Relaxed surfaces of GeSiGa4Te4 (P3m1)

Miller indices refer to the conventional cell with roughly a = 4.0 Å, c = 20.1 Å. A slab's termination, or an adsorbate's site, needn't be the most stable one. Unless it was free, the lattice is the bulk crystal's, which may come from another functional.

A (0001) slab (4 Ga, 1 Ge, 1 Si and 4 Te atoms), relaxed in r2SCAN+rVV10 with the first 3 atoms held:
10
Lattice="4.0394 0 0 -2.0197 3.4982 0 0 0 30.8251" pbc="T T F"
Te 2.02 1.166 12.084
Te 0 0 15.604
Ga 2.02 1.166 16.869
Te 0 2.332 7.131
Ga 0 0 8.399
Ga 0 0 10.814
Si 2.02 1.166 19.253
Ge 0 2.332 20
Ga 0 2.332 22.43
Te 0 0 23.694

A (11-20) slab (24 Ga, 6 Ge, 6 Si and 24 Te atoms), relaxed in r2SCAN+rVV10:
60
Lattice="6.9965 0 0 0 20.0859 0 0 0 24.3585" pbc="T T F"
Te 6.877 3.528 6.839
Te 2.452 7.755 6.846
Te 0.476 16.101 6.847
Ga 5.885 17.992 6.785
Ge 2.067 20.019 6.842
Te 4.469 12.485 6.902
Ga 6.557 11.218 7.439
Ga 2.025 2.269 7.513
Ga 0.321 8.918 7.451
Si 4.185 19.261 7.86
Te 3.785 16.787 8.866
Ga 5.728 2.745 9.009
Te 3.401 4.001 8.993
Ga 3.463 8.836 9.03
Ga 3.488 11.257 9.029
Te 5.813 7.538 9.114
Te 1.131 12.541 9.104
Ga 1.156 17.341 9.132
Si 1.09 19.734 9.117
Ge 5.75 0.327 9.347
Ge 2.305 0.4 11.081
Ga 2.308 2.832 11.14
Te 6.911 3.985 11.104
Te 2.324 7.59 11.127
Te 4.598 12.531 11.126
Ga 6.976 8.84 11.186
Ga 6.942 11.278 11.189
Te 0.077 15.978 11.162
Ga 4.783 17.362 11.283
Si 4.63 19.736 11.34
Si 1.132 19.736 13.018
Ga 1.285 17.362 13.075
Ga 5.806 2.832 13.219
Te 5.822 7.59 13.232
Ga 3.477 8.84 13.172
Ga 3.444 11.278 13.17
Te 1.1 12.531 13.232
Te 3.575 15.978 13.197
Ge 5.804 0.4 13.277
Te 3.412 3.985 13.255
Ge 2.251 0.327 15.012
Te 2.314 7.538 15.244
Ga 4.655 17.341 15.226
Si 4.588 19.734 15.242
Ga 2.229 2.745 15.35
Ga 6.961 8.836 15.329
Ga 6.986 11.257 15.33
Te 4.629 12.541 15.254
Te 6.899 4.001 15.365
Te 0.287 16.787 15.493
Si 0.686 19.261 16.499
Ga 5.523 2.269 16.845
Ga 3.82 8.918 16.908
Ga 3.059 11.218 16.92
Te 3.379 3.528 17.52
Te 5.95 7.755 17.512
Te 0.971 12.485 17.457
Te 3.974 16.101 17.511
Ge 5.565 20.019 17.517
Ga 2.387 17.992 17.573

A (10-18) slab (24 Ga, 6 Ge, 6 Si and 24 Te atoms), relaxed in r2SCAN+rVV10 with the first 28 atoms held:
60
Lattice="4.0394 0 0 0 34.4478 0 0 0 29.0775" pbc="T T F"
Te 2.02 12.195 11.295
Si 2.02 18.113 11.54
Ga 0 13.88 11.642
Ga 0 33.916 11.561
Te 0 25.439 11.749
Te 0 5.406 11.834
Te 0 29.387 13.249
Te 0 9.353 13.334
Ga 0 20.912 13.44
Ga 0 0.877 13.523
Ge 2.02 16.653 13.506
Si 0 15.271 13.58
Ga 2.02 31.074 13.601
Ga 2.02 11.038 13.682
Te 2.02 22.597 13.788
Te 2.02 2.564 13.874
Te 2.02 26.545 15.289
Te 2.02 6.511 15.374
Ge 0 13.811 15.545
Ga 2.02 18.07 15.48
Si 2.02 12.429 15.619
Ga 0 28.232 15.641
Ga 2.02 32.482 15.563
Ga 0 8.196 15.722
Te 0 19.755 15.828
Te 0 34.17 15.914
Te 0 23.703 17.329
Ga 0 15.228 17.52
Te 2.02 3.659 7.187
Te 2.02 18.194 7.368
Ga 0 5.14 8.061
Ga 0 19.621 8.303
Te 0 0.625 9.137
Te 0 15.029 9.213
Ge 2.02 22.579 9.302
Ga 2.02 2.287 9.563
Ga 0 6.99 9.631
Te 2.02 8.55 9.605
Ga 2.02 16.683 9.637
Si 0 21.343 9.898
Te 2.02 32.232 11.204
Ga 2.02 3.735 11.502
Ge 0 19.452 11.468
Ga 2.02 23.899 11.463
Te 0 3.437 17.466
Si 0 9.659 17.619
Ge 2.02 10.998 17.555
Ga 2.02 25.205 17.563
Ga 0 29.715 17.566
Ga 2.02 5.007 17.682
Te 2.02 16.902 17.882
Te 2.02 31.377 17.998
Ge 0 7.778 19.193
Ga 2.02 27.011 19.161
Ga 2.02 12.424 19.516
Si 2.02 6.525 19.608
Te 0 14.07 19.956
Te 0 28.467 20.039
Ga 0 9.498 20.866
Te 2.02 10.916 21.802

A (10-18) slab (24 Ga, 6 Ge, 6 Si and 24 Te atoms), relaxed in r2SCAN+rVV10 with the first 28 atoms held:
60
Lattice="4.0394 0 0 0 34.4478 0 0 0 29.0775" pbc="T T F"
Te 2.02 12.195 11.295
Si 2.02 18.113 11.54
Ga 0 13.88 11.642
Ga 0 33.916 11.561
Te 0 25.439 11.749
Te 0 5.406 11.834
Te 0 29.387 13.249
Te 0 9.353 13.334
Ga 0 20.912 13.44
Ga 0 0.877 13.523
Ge 2.02 16.653 13.506
Si 0 15.271 13.58
Ga 2.02 31.074 13.601
Ga 2.02 11.038 13.682
Te 2.02 22.597 13.788
Te 2.02 2.564 13.874
Te 2.02 26.545 15.289
Te 2.02 6.511 15.374
Ge 0 13.811 15.545
Ga 2.02 18.07 15.48
Si 2.02 12.429 15.619
Ga 0 28.232 15.641
Ga 2.02 32.482 15.563
Ga 0 8.196 15.722
Te 0 19.755 15.828
Te 0 34.17 15.914
Te 0 23.703 17.329
Ga 0 15.228 17.52
Te 2.02 3.658 7.185
Te 2.02 18.161 7.343
Ga 0 5.139 8.058
Ga 0 19.594 8.266
Te 0 0.624 9.136
Te 0 15.024 9.214
Ge 2.02 22.56 9.321
Ga 2.02 2.286 9.562
Ga 0 6.989 9.629
Te 2.02 8.549 9.604
Ga 2.02 16.68 9.637
Si 0 21.309 9.868
Te 2.02 32.232 11.204
Ga 2.02 3.733 11.501
Ge 0 19.452 11.471
Ga 2.02 23.902 11.451
Te 0 3.414 17.463
Si 0 9.663 17.611
Ge 2.02 11.003 17.561
Ga 2.02 25.207 17.563
Ga 0 29.715 17.565
Ga 2.02 4.981 17.673
Te 2.02 16.901 17.882
Te 2.02 31.377 17.998
Ge 0 7.84 19.248
Ga 2.02 27.01 19.163
Si 2.02 6.558 19.523
Ga 2.02 12.436 19.519
Te 0 14.079 19.961
Te 0 28.468 20.039
Ga 0 9.54 20.94
Te 2.02 10.97 21.846

A (01-14) slab (16 Ga, 4 Ge, 4 Si and 16 Te atoms), relaxed in r2SCAN+rVV10 with the first 20 atoms held:
40
Lattice="4.0394 0 0 0 24.4795 0 0 0 24.7459" pbc="T T F"
Te 0 11.606 10
Te 2.02 1.32 10.061
Ga 2.02 17.532 10.136
Ga 0 7.251 10.193
Ge 2.02 21.434 10.26
Si 0 21.489 11.643
Ga 0 0.948 11.741
Ga 2.02 11.232 11.683
Te 0 17.161 11.815
Te 2.02 6.875 11.875
Te 0 3.32 12.931
Te 2.02 13.606 12.871
Ga 0 19.532 13.006
Ga 2.02 9.25 13.063
Ge 0 23.434 13.13
Si 2.02 23.488 14.513
Ga 2.02 2.948 14.611
Ga 0 13.231 14.553
Te 0 8.875 14.746
Te 2.02 19.161 14.686
Te 2.02 9.128 7.138
Ga 2.02 6.326 7.181
Te 0 23.247 7.163
Ge 0 19.611 7.425
Ga 0 17.139 7.607
Te 2.02 15.494 8.337
Te 0 5.163 8.559
Ga 0 9.228 8.844
Si 2.02 19.558 8.823
Ga 2.02 23.41 8.773
Ge 2.02 0.882 15.941
Ga 0 11.254 15.902
Ga 2.02 21.557 15.975
Te 0 15.317 16.189
Te 2.02 4.941 16.473
Ga 0 3.291 17.154
Si 0 0.885 17.313
Te 2.02 11.352 17.609
Ga 2.02 14.153 17.564
Te 0 21.736 17.592
